Relaxed point defects in GaScO3 (C2/m)

Each is one defect in a periodic cell, named by the atoms that it adds and removes. Nearby atoms may have rearranged, and its site needn't be the most stable one. Unless it was free, the lattice is the bulk crystal's, which may come from another functional.

One interstitial Ga atom (Ga19O54Sc18, charge +1), loosely relaxed in r2SCAN:
91
Lattice="0 9.5 0 7.6822 4.75 -5.7966 -11.5198 0 -5.8343" pbc="T T T"
O -4.153 6.33 -10.319
O -4.005 9.482 -10.196
O -4.013 12.662 -10.2
Ga -3.134 4.777 -10.056
Ga -3.103 7.871 -10.043
Ga -3.055 11.073 -9.965
O -6.441 4.732 -9.301
O -6.444 7.932 -9.304
O 0.002 9.463 -9.281
O -6.385 11.08 -9.293
O 0.01 12.703 -9.282
O 0.388 6.313 -9.123
Ga -1.51 6.339 -8.997
O -2.582 11.085 -8.187
O -2.639 4.833 -8.14
O -2.669 7.85 -8.102
Ga -5.944 4.734 -7.552
Ga -5.943 7.932 -7.557
Ga 0.487 9.505 -7.506
Ga -5.9 11.087 -7.535
Ga 0.491 12.662 -7.507
O -4.965 3.176 -7.262
O -5.03 6.333 -7.286
Ga 0.74 6.332 -7.277
O -4.974 9.495 -7.257
O 1.442 11.082 -7.293
O 1.505 7.992 -7.151
O 1.508 4.672 -7.144
Sc -9.288 1.587 -6.989
Sc -9.308 4.758 -6.996
Sc -9.307 7.912 -6.986
Sc -2.898 3.158 -6.921
Sc 3.569 4.732 -6.925
Sc 3.567 7.935 -6.925
Sc -2.908 9.518 -6.913
Sc 3.499 11.082 -6.889
Sc -3.108 6.341 -6.682
O -0.849 6.334 -6.278
O -7.234 1.584 -6.218
O -0.859 3.173 -6.231
O 5.568 4.748 -6.207
O -7.24 4.755 -6.222
O -7.24 7.907 -6.227
O 5.568 7.917 -6.208
O -0.862 9.499 -6.229
O 5.56 11.082 -6.203
O -9.422 3.229 -5.565
O -9.407 6.335 -5.463
O 3.348 6.333 -5.465
O -9.417 9.449 -5.535
O -3.02 4.724 -5.389
O -3.016 7.942 -5.379
O 3.409 9.503 -5.427
O -3.028 11.093 -5.442
O 3.408 12.663 -5.429
Sc -7.313 3.209 -4.817
Sc -7.291 9.451 -4.823
Sc -0.954 4.744 -4.716
Sc -7.39 6.333 -4.727
Sc 5.352 6.332 -4.707
Sc -0.952 7.931 -4.716
Sc 5.447 9.504 -4.719
Sc -0.962 11.085 -4.725
Sc 5.437 12.657 -4.718
O -5.293 3.182 -4.424
O 1.094 4.76 -4.384
O -5.286 6.334 -4.444
O 1.095 7.913 -4.387
O -5.279 9.485 -4.427
O 1.106 11.084 -4.439
Ga 2.054 3.171 -4.162
Ga 2.057 9.499 -4.159
Ga -4.367 1.588 -4.146
Ga -4.363 4.749 -4.099
Ga 2.054 6.337 -4.13
Ga -4.359 7.916 -4.094
O -1.273 3.165 -3.474
O -1.281 6.337 -3.49
O -1.276 9.507 -3.474
O -3.889 1.584 -2.385
O 2.557 3.17 -2.405
O -3.831 4.769 -2.366
O 2.591 6.341 -2.392
O -3.828 7.896 -2.362
O 2.553 9.5 -2.399
Ga -0.779 3.165 -1.706
Ga -0.809 6.337 -1.716
Ga -0.781 9.506 -1.707
O 0.178 1.585 -1.474
O 0.151 4.761 -1.454
O 0.153 7.913 -1.451

One interstitial Ga atom (Ga19O54Sc18, charge +4, atomic moments summing to 0.9 μB), loosely relaxed in r2SCAN:
91
Lattice="0 9.5 0 7.6822 4.75 -5.7966 -11.5198 0 -5.8343" pbc="T T T"
O -3.823 9.503 -10.425
O -4.1 6.204 -10.034
O -4.096 12.807 -10.035
Ga -3.158 7.8 -9.835
Ga -3.159 11.207 -9.837
Ga -1.422 4.758 -9.512
O -6.253 7.926 -9.365
O -6.248 11.084 -9.367
O -6.356 4.753 -9.318
O -0.113 6.155 -9.322
O -0.033 9.505 -9.29
O -0.118 12.856 -9.322
Ga -4.475 4.756 -8.732
O -2.597 4.756 -8.14
O -2.71 7.926 -8.088
O -2.708 11.082 -8.09
Ga -7.528 4.753 -7.943
Ga -5.798 7.801 -7.619
Ga -5.797 11.211 -7.62
Ga 0.5 6.312 -7.529
Ga 0.451 9.505 -7.525
Ga 0.498 12.698 -7.53
O -4.858 3.31 -7.426
O -4.86 6.201 -7.425
O 1.394 7.909 -7.308
O 1.394 11.101 -7.31
O 1.451 4.754 -7.249
O -5.137 9.506 -7.028
Sc -9.259 1.596 -6.943
Sc 3.495 4.754 -6.915
Sc -9.257 7.912 -6.944
Sc 3.441 7.939 -6.896
Sc 3.441 11.068 -6.896
Sc -2.92 9.505 -6.828
Sc -2.875 3.129 -6.727
Sc -2.874 6.379 -6.725
Sc -9.8 4.753 -6.354
O -7.157 1.758 -6.336
O -7.156 7.752 -6.334
O 5.543 11.075 -6.25
O -0.833 3.182 -6.234
O 5.575 4.754 -6.247
O -0.832 6.326 -6.234
O 5.542 7.933 -6.249
O -0.855 9.504 -6.217
O -7.526 4.755 -6.125
O -9.109 9.504 -5.534
O -3.011 4.754 -5.375
O 3.395 6.326 -5.388
O -2.98 7.933 -5.371
O 3.418 9.504 -5.404
O -2.98 11.076 -5.372
O 3.396 12.682 -5.388
O -9.482 3.004 -5.324
O -9.483 6.504 -5.326
Sc -6.833 9.506 -5.316
Sc 5.437 6.38 -4.895
Sc 5.438 12.629 -4.897
Sc 5.483 9.504 -4.792
Sc -7.378 3.164 -4.716
Sc -0.933 4.754 -4.707
Sc -7.381 6.346 -4.715
Sc -0.879 7.939 -4.725
Sc -0.879 11.069 -4.726
O -5.303 3.132 -4.447
O 1.112 4.753 -4.372
O -5.304 6.375 -4.449
O 1.168 7.906 -4.308
O 1.168 11.1 -4.31
O -5.171 9.504 -4.25
Ga 2.065 3.197 -4.092
Ga -4.4 4.754 -4.137
Ga 2.066 6.309 -4.092
Ga 2.112 9.503 -4.096
Ga -4.262 1.622 -4.044
Ga -4.262 7.885 -4.044
O -1.313 3.138 -3.526
O -1.312 6.37 -3.526
O -1.177 9.504 -3.458
O -3.942 4.754 -2.368
O -3.807 1.62 -2.299
O 2.677 3.357 -2.298
O 2.68 6.15 -2.299
O -3.808 7.888 -2.299
O 2.596 9.504 -2.331
Ga -0.859 3.136 -1.781
Ga -0.857 6.373 -1.781
Ga -0.718 9.505 -1.689
O 0.051 4.755 -1.575
O 0.184 1.627 -1.378
O 0.185 7.883 -1.375

One interstitial Ga atom (Ga19O54Sc18, charge +2, atomic moments summing to 0.7 μB), loosely relaxed in r2SCAN:
91
Lattice="0 9.5 0 7.6822 4.75 -5.7966 -11.5198 0 -5.8343" pbc="T T T"
O -4.097 6.338 -10.285
O -3.997 9.502 -10.192
O -3.994 12.673 -10.192
Ga -3.12 4.785 -9.996
Ga -3.126 7.892 -9.999
Ga -3.047 11.087 -9.95
O -6.48 4.717 -9.349
O -6.483 7.95 -9.349
O 0.043 9.486 -9.298
O -6.377 11.084 -9.304
O 0.038 12.685 -9.297
O 0.262 6.339 -9.151
Ga -1.508 6.322 -8.443
O -2.584 11.084 -8.172
O -2.756 4.872 -8.089
O -2.728 7.794 -8.107
Ga -6.032 4.689 -7.598
Ga -6.036 7.975 -7.598
Ga 0.504 9.517 -7.523
Ga -5.906 11.081 -7.542
Ga 0.504 12.654 -7.522
O -5.183 6.334 -7.388
O -4.987 3.18 -7.263
Ga 0.89 6.337 -7.343
O -4.984 9.481 -7.267
O 1.468 11.086 -7.329
O 1.545 4.657 -7.189
O 1.546 8.015 -7.187
Sc -9.293 1.582 -6.965
Sc -2.921 3.148 -6.91
Sc 3.604 4.727 -6.907
Sc -9.336 4.75 -6.944
Sc -9.337 7.915 -6.945
Sc 3.605 7.942 -6.906
Sc -2.917 9.515 -6.917
Sc 3.507 11.085 -6.874
Sc -3.446 6.331 -6.515
O -0.845 6.332 -6.512
O -0.855 3.172 -6.261
O -0.854 9.495 -6.262
O -7.235 1.583 -6.225
O -7.27 4.737 -6.225
O 5.594 4.756 -6.215
O -7.272 7.932 -6.224
O 5.595 7.911 -6.215
O 5.569 11.084 -6.228
O 3.369 6.334 -5.46
O -9.41 9.5 -5.451
O -3.017 11.081 -5.452
O -9.407 3.164 -5.442
O -3.009 4.697 -5.381
O -9.394 6.333 -5.439
O -3.009 7.97 -5.386
O 3.421 9.508 -5.427
O 3.421 12.661 -5.427
Sc -7.319 3.197 -4.811
Sc -0.927 4.725 -4.759
Sc -7.362 6.335 -4.763
Sc -0.927 7.941 -4.761
Sc -7.324 9.473 -4.809
Sc 5.39 6.334 -4.713
Sc 5.462 9.518 -4.742
Sc -0.929 11.082 -4.746
Sc 5.465 12.651 -4.742
O -5.155 6.336 -4.613
O -5.29 3.167 -4.408
O 1.116 4.761 -4.413
O 1.115 7.904 -4.413
O -5.293 9.504 -4.41
O 1.132 11.082 -4.447
Ga -4.343 1.585 -4.147
Ga 2.078 3.173 -4.145
Ga -4.346 4.716 -4.07
Ga 2.082 6.333 -4.11
Ga -4.345 7.957 -4.074
Ga 2.078 9.491 -4.146
O -1.248 6.333 -3.559
O -1.251 3.171 -3.506
O -1.251 9.493 -3.507
O -3.896 1.585 -2.378
O 2.537 3.177 -2.369
O -3.799 4.778 -2.358
O 2.563 6.332 -2.35
O -3.8 7.893 -2.36
O 2.538 9.49 -2.37
Ga -0.82 6.332 -1.763
Ga -0.77 3.161 -1.73
Ga -0.771 9.502 -1.73
O 0.18 1.582 -1.485
O 0.143 4.761 -1.464
O 0.143 7.902 -1.465

O in place of one Sc atom (Ga18O55Sc17, charge +1, atomic moments summing to 1.7 μB), loosely relaxed in r2SCAN:
90
Lattice="0 9.5 0 7.6822 4.75 -5.7966 -11.5198 0 -5.8343" pbc="T T T"
O -4.045 6.345 -10.172
O -4.023 9.491 -10.154
O -4.045 12.637 -10.172
Ga -3.1 4.741 -9.988
Ga -3.07 7.906 -9.951
Ga -3.069 11.074 -9.952
O -6.409 4.74 -9.268
O -6.357 7.931 -9.256
O 0.01 9.491 -9.334
O -6.356 11.05 -9.254
O -0.106 5.922 -9.168
O -0.111 13.069 -9.167
O -2.577 4.743 -8.215
O -2.507 7.904 -8.193
O -2.506 11.081 -8.194
Ga 0.466 9.491 -7.575
Ga -5.876 4.74 -7.518
Ga -5.911 7.896 -7.476
Ga -5.912 11.087 -7.475
O 1.425 7.88 -7.371
O 1.425 11.103 -7.373
O -4.918 3.162 -7.252
O 1.564 4.742 -7.269
O -4.919 6.319 -7.253
Ga 0.58 6.275 -7.299
Ga 0.583 12.708 -7.297
O -4.949 9.492 -7.075
Sc -2.877 3.17 -6.951
Sc -9.313 4.74 -6.957
Sc -2.878 6.314 -6.951
Sc -9.24 1.537 -6.917
Sc 3.644 4.742 -6.908
Sc -9.238 7.944 -6.918
Sc 3.531 7.91 -6.918
Sc -2.805 9.492 -6.939
Sc 3.531 11.073 -6.919
O -7.268 1.734 -6.288
O -7.266 7.748 -6.288
O -0.834 3.187 -6.174
O -7.218 4.74 -6.209
O 5.606 4.74 -6.172
O -0.834 6.293 -6.173
O 5.543 7.905 -6.191
O -0.797 9.49 -6.214
O 5.542 11.077 -6.192
O -9.604 9.491 -5.571
O -2.95 7.894 -5.462
O 3.384 9.491 -5.459
O -2.95 11.089 -5.462
O -9.401 3.151 -5.421
O -3.029 4.741 -5.431
O -9.401 6.329 -5.421
O 3.39 6.32 -5.44
O 3.389 12.662 -5.44
Sc -7.357 3.135 -4.845
Sc -7.356 6.344 -4.847
Sc 5.438 6.336 -4.669
Sc -0.936 7.911 -4.682
Sc 5.439 9.491 -4.696
Sc -0.936 11.068 -4.682
Sc 5.438 12.645 -4.669
Sc -1.014 4.74 -4.638
O 1.125 7.896 -4.463
O -5.132 9.492 -4.512
O 1.125 11.082 -4.462
O -5.314 3.135 -4.404
O 1.079 4.74 -4.443
O -5.314 6.347 -4.403
Ga -4.254 1.638 -4.169
Ga -4.386 4.741 -4.156
Ga -4.255 7.846 -4.17
Ga 2.055 3.17 -4.129
Ga 2.057 6.308 -4.128
O -7.557 9.492 -4.052
Ga 2.059 9.489 -4.149
O -1.301 3.141 -3.433
O -1.301 6.338 -3.432
O -1.249 9.49 -3.438
O -3.842 1.571 -2.398
O 2.507 3.177 -2.371
O -3.892 4.741 -2.39
O 2.508 6.304 -2.37
O -3.843 7.913 -2.398
O 2.565 9.491 -2.405
Ga -0.779 3.146 -1.667
Ga -0.779 6.334 -1.667
Ga -0.716 9.489 -1.663
O 0.18 1.59 -1.447
O 0.145 4.74 -1.408
O 0.182 7.889 -1.447

O in place of one Sc atom (Ga18O55Sc17, charge -1), loosely relaxed in r2SCAN:
90
Lattice="0 9.5 0 7.6822 4.75 -5.7966 -11.5198 0 -5.8343" pbc="T T T"
O -4.019 6.321 -10.181
O -4.014 9.503 -10.211
O -4.022 12.652 -10.175
Ga -3.025 4.742 -9.974
Ga -3.071 7.906 -9.952
Ga -3.058 11.076 -9.952
O -6.398 4.74 -9.283
O -6.341 7.913 -9.298
O 0.024 9.587 -9.303
O -6.373 11.073 -9.29
O 0.477 12.804 -9.29
O -0.318 6.609 -9.086
O -2.548 4.71 -8.193
O -2.675 7.937 -8.164
O -2.529 11.08 -8.186
Ga -5.895 4.739 -7.515
Ga 0.457 6.387 -7.499
Ga -5.865 7.909 -7.518
Ga 0.473 9.508 -7.544
Ga -5.942 11.091 -7.495
Ga 0.616 12.727 -7.356
O -4.926 3.163 -7.272
O -4.906 6.304 -7.275
O 1.476 4.839 -7.179
O 1.456 7.955 -7.205
O -4.958 9.52 -7.245
O 1.453 11.09 -7.239
Sc -9.292 4.738 -6.956
Sc -2.855 6.312 -6.966
Sc -9.226 1.539 -6.881
Sc -2.895 3.156 -6.943
Sc 3.547 4.746 -6.883
Sc -9.216 7.948 -6.912
Sc 3.501 7.902 -6.902
Sc -2.906 9.499 -6.931
Sc 3.524 11.052 -6.897
O -7.245 7.715 -6.37
O -7.278 1.762 -6.299
O -0.827 3.16 -6.217
O -7.244 4.742 -6.247
O 5.573 4.738 -6.196
O -0.85 6.324 -6.153
O 5.552 7.902 -6.205
O -0.849 9.497 -6.216
O 5.554 11.081 -6.202
O -9.576 9.477 -5.58
O -9.459 3.189 -5.46
O -3.01 4.708 -5.437
O -9.394 6.342 -5.425
O 3.398 6.324 -5.412
O -3.014 7.913 -5.422
O 3.396 9.489 -5.425
O -3.045 11.046 -5.412
O 3.38 12.654 -5.424
Sc -7.317 6.323 -4.892
Sc -7.442 3.067 -4.701
Sc -0.984 4.75 -4.693
Sc 5.46 6.327 -4.693
Sc -0.955 7.913 -4.71
Sc 5.452 9.494 -4.7
Sc -0.972 11.063 -4.701
Sc 5.458 12.655 -4.687
O -5.335 3.102 -4.381
O 1.081 4.727 -4.412
O -5.269 6.234 -4.435
O 1.098 7.908 -4.406
O -5.31 9.361 -4.444
O 1.092 11.072 -4.422
Ga -4.382 1.553 -4.136
Ga 2.046 3.151 -4.116
Ga -4.35 4.655 -4.146
Ga 2.036 6.314 -4.137
Ga -4.306 7.756 -4.126
Ga 2.05 9.491 -4.135
O -6.834 9.33 -4.005
O -1.303 3.15 -3.462
O -1.314 6.333 -3.45
O -1.272 9.491 -3.446
O -3.885 1.552 -2.383
O 2.505 3.17 -2.369
O -3.859 4.728 -2.377
O 2.481 6.309 -2.38
O -3.895 7.902 -2.362
O 2.576 9.503 -2.398
Ga -0.783 3.151 -1.694
Ga -0.775 6.334 -1.69
Ga -0.737 9.49 -1.673
O 0.167 1.588 -1.455
O 0.143 4.742 -1.441
O 0.173 7.895 -1.449

O in place of one Sc atom (Ga18O55Sc17, charge -3), loosely relaxed in r2SCAN:
90
Lattice="0 9.5 0 7.6822 4.75 -5.7966 -11.5198 0 -5.8343" pbc="T T T"
O -3.992 6.358 -10.193
O -3.999 9.509 -10.248
O -3.993 12.693 -10.189
Ga -2.978 4.777 -9.977
Ga -3.042 11.102 -9.956
Ga -3.027 7.938 -9.937
O 0.371 13.007 -9.385
O -6.363 4.768 -9.272
O -6.349 7.931 -9.308
O 0.074 9.501 -9.32
O -6.317 11.106 -9.3
O -0.232 6.557 -9.148
O -0.827 12.114 -8.92
O -2.575 4.794 -8.191
O -2.646 7.975 -8.146
O -2.792 11.003 -8.146
Ga 0.485 9.526 -7.558
Ga -5.888 4.766 -7.476
Ga 0.491 6.377 -7.543
Ga -5.914 7.906 -7.508
Ga -5.863 11.118 -7.501
Ga 0.545 12.728 -7.512
O -4.884 3.207 -7.26
O -4.904 6.34 -7.278
O -4.989 9.493 -7.262
O 1.466 11.119 -7.266
O 1.486 4.825 -7.193
O 1.477 7.965 -7.204
Sc -2.804 3.174 -6.999
Sc -9.192 1.563 -6.899
Sc -9.229 4.76 -6.944
Sc 3.543 4.783 -6.932
Sc -2.858 6.353 -6.938
Sc 3.527 7.945 -6.923
Sc -9.214 7.956 -6.924
Sc 3.53 11.106 -6.924
Sc -2.97 9.498 -6.837
O -7.253 1.801 -6.373
O -7.287 7.699 -6.374
O -0.782 3.217 -6.184
O -7.234 4.785 -6.223
O 5.596 4.77 -6.201
O -0.815 6.354 -6.177
O 5.585 7.937 -6.206
O -0.836 9.526 -6.228
O 5.581 11.107 -6.207
O -9.576 9.504 -5.615
O -9.426 3.19 -5.463
O -9.453 6.325 -5.492
O -2.989 4.756 -5.444
O 3.421 6.356 -5.423
O -2.976 7.89 -5.403
O 3.423 9.527 -5.433
O -2.948 11.149 -5.426
O 3.415 12.694 -5.425
Sc -7.357 3.053 -4.721
Sc -0.963 4.775 -4.719
Sc 5.483 6.35 -4.697
Sc -7.397 6.453 -4.711
Sc -0.949 7.935 -4.725
Sc 5.481 9.518 -4.705
Sc -0.94 11.109 -4.73
Sc 5.483 12.692 -4.695
O -5.264 3.167 -4.372
O 1.103 4.765 -4.424
O -5.28 6.346 -4.403
O 1.117 7.94 -4.414
O -5.167 9.54 -4.423
O 1.128 11.097 -4.441
Ga -4.352 4.763 -4.165
Ga 2.055 6.346 -4.157
Ga 2.075 9.517 -4.151
Ga -4.316 1.589 -4.136
Ga 2.059 3.189 -4.147
Ga -4.381 7.953 -4.141
O -1.249 3.186 -3.461
O -1.26 6.355 -3.458
O -1.24 9.527 -3.464
O -3.787 1.626 -2.357
O 2.507 3.19 -2.395
O -3.833 4.779 -2.387
O 2.502 6.326 -2.403
O -3.836 7.929 -2.363
O 2.598 9.517 -2.416
Ga -0.746 3.18 -1.694
Ga -0.749 6.348 -1.695
Ga -0.728 9.521 -1.689
O 0.191 1.609 -1.467
O 0.178 7.924 -1.469
O 0.179 4.766 -1.448

O in place of one Sc atom (Ga18O55Sc17, charge -5), loosely relaxed in r2SCAN:
90
Lattice="0 9.5 0 7.6822 4.75 -5.7966 -11.5198 0 -5.8343" pbc="T T T"
O -3.977 9.505 -10.178
Ga -2.755 4.759 -10.104
O -3.934 6.368 -10.086
O -3.92 12.646 -10.123
Ga -3 7.943 -9.877
Ga -3 11.068 -9.877
O -6.311 4.746 -9.256
O -6.291 7.91 -9.291
O 0.08 9.499 -9.281
O -6.282 11.095 -9.293
O -0.183 6.601 -9.082
O -0.183 12.398 -9.069
O -2.55 4.748 -8.198
O -2.592 7.996 -8.096
O -2.601 11.016 -8.096
Ga -5.862 4.749 -7.455
Ga 0.541 6.341 -7.502
Ga -5.9 7.899 -7.479
Ga 0.495 9.501 -7.519
Ga -5.894 11.101 -7.479
Ga 0.539 12.653 -7.487
O -4.87 3.174 -7.246
O 1.491 4.749 -7.194
O -4.875 6.326 -7.247
O 1.505 7.942 -7.172
O -4.953 9.499 -7.243
O 1.511 11.054 -7.185
Sc -2.814 3.179 -6.956
Sc -2.824 6.324 -6.97
Sc 3.574 4.75 -6.871
Sc -9.208 4.756 -6.922
Sc 3.527 7.917 -6.85
Sc -9.29 1.461 -6.757
Sc -2.915 9.505 -6.784
Sc 3.526 11.082 -6.848
Sc -9.306 8.063 -6.725
O -7.253 1.854 -6.364
O -7.255 7.639 -6.366
O -7.204 4.748 -6.2
O 5.607 4.753 -6.191
O -0.786 6.343 -6.165
O 5.607 7.913 -6.179
O -0.803 9.507 -6.155
O -10.784 9.563 -6.214
O 5.601 11.078 -6.182
O -0.78 3.151 -6.145
O -2.997 4.756 -5.461
O -9.429 3.186 -5.419
O -9.422 6.306 -5.411
O 3.444 6.323 -5.365
O -2.946 7.878 -5.387
O 3.461 9.495 -5.369
O -2.938 11.122 -5.374
O 3.451 12.679 -5.367
O -8.803 9.478 -5.2
Sc -0.937 4.755 -4.768
Sc -7.346 3.047 -4.707
Sc 5.576 6.319 -4.671
Sc -7.347 6.461 -4.702
Sc 5.509 9.501 -4.674
Sc 5.581 12.682 -4.682
Sc -0.921 7.909 -4.647
Sc -0.912 11.096 -4.589
O 1.186 11.076 -4.472
O 1.128 4.746 -4.361
O 1.168 7.917 -4.438
O -5.15 9.5 -4.352
O -5.231 3.164 -4.345
O -5.231 6.338 -4.348
Ga -4.311 1.568 -4.095
Ga 2.103 3.158 -4.06
Ga -4.297 4.752 -4.113
Ga 2.1 6.336 -4.056
Ga -4.31 7.933 -4.094
Ga 2.106 9.496 -4.073
O -1.443 3.265 -3.503
O -1.397 6.266 -3.503
O -1.29 9.478 -3.42
O 2.666 9.499 -2.36
O -3.813 1.606 -2.304
O 2.575 3.173 -2.326
O -3.823 4.751 -2.323
O 2.569 6.329 -2.322
O -3.813 7.893 -2.304
O 0.175 1.755 -1.935
Ga -0.823 3.228 -1.762
Ga -0.813 6.275 -1.755
O 0.192 7.747 -1.801
Ga -0.603 9.501 -1.638
O 0.169 4.747 -1.44

O in place of one Sc atom (Ga18O55Sc17, charge -2, atomic moments summing to 0.9 μB), loosely relaxed in r2SCAN:
90
Lattice="0 9.5 0 7.6822 4.75 -5.7966 -11.5198 0 -5.8343" pbc="T T T"
O -4.006 6.352 -10.179
O -4.014 9.498 -10.234
O -4.016 12.68 -10.191
Ga -3.007 4.768 -9.981
Ga -3.08 11.087 -9.972
Ga -3.036 7.928 -9.95
O -6.386 4.769 -9.279
O -6.36 7.929 -9.304
O 0.063 9.532 -9.319
O -6.344 11.101 -9.296
O 0.408 13.041 -9.341
O -0.173 6.465 -9.159
O -0.617 12.171 -8.966
O -2.551 4.746 -8.2
O -2.612 7.969 -8.17
O -2.678 11.068 -8.179
Ga 0.492 9.542 -7.555
Ga -5.887 4.764 -7.506
Ga 0.502 6.393 -7.517
Ga -5.894 7.919 -7.52
Ga -5.9 11.099 -7.5
O -4.917 3.192 -7.268
O -4.901 6.335 -7.277
O -4.963 9.506 -7.277
O 1.473 11.144 -7.273
Ga 0.605 12.763 -7.331
O 1.51 4.843 -7.172
O 1.476 7.981 -7.218
Sc -9.267 4.749 -6.96
Sc -2.842 6.349 -6.96
Sc -9.207 1.553 -6.895
Sc -2.881 3.181 -6.939
Sc 3.583 4.787 -6.945
Sc 3.529 7.949 -6.922
Sc -9.229 7.959 -6.933
Sc -2.93 9.516 -6.886
Sc 3.553 11.111 -6.924
O -7.279 7.715 -6.384
O -7.268 1.773 -6.349
O -0.815 3.222 -6.169
O -7.233 4.767 -6.24
O 5.597 4.768 -6.199
O -0.813 6.348 -6.175
O 5.576 7.938 -6.2
O -0.827 9.542 -6.228
O 5.579 11.105 -6.2
O -9.571 9.49 -5.596
O -9.422 3.188 -5.46
O -9.436 6.326 -5.471
O -3.013 4.775 -5.44
O 3.414 6.354 -5.428
O -2.97 7.902 -5.442
O 3.409 9.532 -5.436
O -2.969 11.138 -5.433
O 3.402 12.697 -5.432
Sc -7.346 6.359 -4.864
Sc -7.369 3.024 -4.706
Sc -0.983 4.785 -4.688
Sc 5.47 6.351 -4.702
Sc -0.951 7.938 -4.728
Sc 5.457 9.515 -4.704
Sc -0.965 11.106 -4.705
Sc 5.463 12.687 -4.695
O -5.275 3.174 -4.389
O 1.09 4.76 -4.415
O -5.292 6.371 -4.405
O 1.113 7.934 -4.42
O -5.163 9.527 -4.4
O 1.11 11.102 -4.442
Ga -4.37 4.771 -4.155
Ga 2.052 6.34 -4.156
Ga -4.339 7.964 -4.155
Ga 2.058 9.519 -4.154
Ga -4.339 1.584 -4.139
Ga 2.056 3.186 -4.14
O -1.276 6.367 -3.451
O -1.251 9.52 -3.459
O -1.273 3.189 -3.449
O -3.793 1.636 -2.366
O 2.51 3.182 -2.388
O -3.843 4.785 -2.391
O 2.496 6.321 -2.398
O -3.82 7.925 -2.372
O 2.578 9.516 -2.416
Ga -0.757 3.177 -1.686
Ga -0.755 6.353 -1.692
Ga -0.725 9.518 -1.687
O 0.181 1.61 -1.455
O 0.175 7.923 -1.461
O 0.166 4.766 -1.441

O in place of one Sc atom (Ga18O55Sc17, charge -4, atomic moments summing to 0.9 μB), loosely relaxed in r2SCAN:
90
Lattice="0 9.5 0 7.6822 4.75 -5.7966 -11.5198 0 -5.8343" pbc="T T T"
O -3.975 9.503 -10.184
O -3.954 6.363 -10.094
O -3.943 12.646 -10.128
Ga -2.884 4.753 -10.007
Ga -3.004 7.937 -9.886
Ga -3.002 11.07 -9.886
O -6.324 4.748 -9.255
O -6.301 7.913 -9.284
O 0.07 9.497 -9.28
O -6.294 11.093 -9.285
O -0.171 6.546 -9.121
O -0.166 12.447 -9.114
O -2.565 4.748 -8.166
O -2.592 7.977 -8.107
O -2.6 11.033 -8.105
Ga -5.873 4.749 -7.457
Ga 0.533 6.332 -7.518
Ga -5.892 7.901 -7.477
Ga 0.501 9.501 -7.519
Ga -5.89 11.097 -7.477
Ga 0.535 12.664 -7.509
O -4.882 3.174 -7.242
O 1.502 4.75 -7.203
O -4.884 6.324 -7.24
O 1.497 7.934 -7.184
O -4.947 9.499 -7.244
O 1.502 11.064 -7.192
Sc -2.829 3.17 -6.925
Sc -9.224 4.756 -6.915
Sc 3.584 4.751 -6.893
Sc -2.834 6.333 -6.934
Sc 3.525 7.918 -6.862
Sc 3.526 11.083 -6.863
Sc -9.255 1.525 -6.835
Sc -9.264 7.997 -6.803
Sc -2.906 9.503 -6.81
O -7.258 1.814 -6.352
O -7.256 7.673 -6.353
O -0.782 3.158 -6.161
O -7.219 4.746 -6.207
O 5.654 4.756 -6.183
O -0.787 6.34 -6.173
O 5.6 7.919 -6.178
O -0.805 9.506 -6.167
O -10.603 9.566 -6.16
O 5.596 11.079 -6.18
O -9.427 3.173 -5.429
O -2.99 4.754 -5.442
O -9.421 6.314 -5.422
O 3.449 6.32 -5.375
O -2.948 7.889 -5.387
O 3.453 9.499 -5.38
O -2.943 11.112 -5.38
O 3.453 12.684 -5.378
O -8.89 9.433 -5.132
Sc -0.929 4.755 -4.761
Sc -7.34 3.051 -4.702
Sc 5.542 6.327 -4.673
Sc -7.339 6.446 -4.701
Sc -0.919 7.917 -4.657
Sc 5.502 9.502 -4.675
Sc 5.546 12.677 -4.681
Sc -0.917 11.087 -4.624
O -5.236 3.164 -4.351
O 1.134 4.752 -4.372
O -5.235 6.338 -4.352
O 1.166 7.92 -4.422
O -5.171 9.501 -4.355
O 1.175 11.082 -4.444
Ga -4.321 1.563 -4.101
Ga 2.098 3.168 -4.087
Ga -4.304 4.751 -4.114
Ga 2.098 6.337 -4.078
Ga -4.321 7.939 -4.102
Ga 2.105 9.501 -4.085
O -1.389 3.241 -3.5
O -1.359 6.281 -3.497
O -1.231 9.486 -3.409
O 2.679 9.498 -2.369
O -3.802 1.607 -2.316
O 2.561 3.176 -2.341
O -3.819 4.751 -2.33
O 2.554 6.334 -2.332
O -3.801 7.896 -2.317
O 0.184 1.739 -1.811
Ga -0.821 3.225 -1.749
Ga -0.811 6.284 -1.742
O 0.191 7.771 -1.711
Ga -0.57 9.505 -1.612
O 0.17 4.751 -1.442
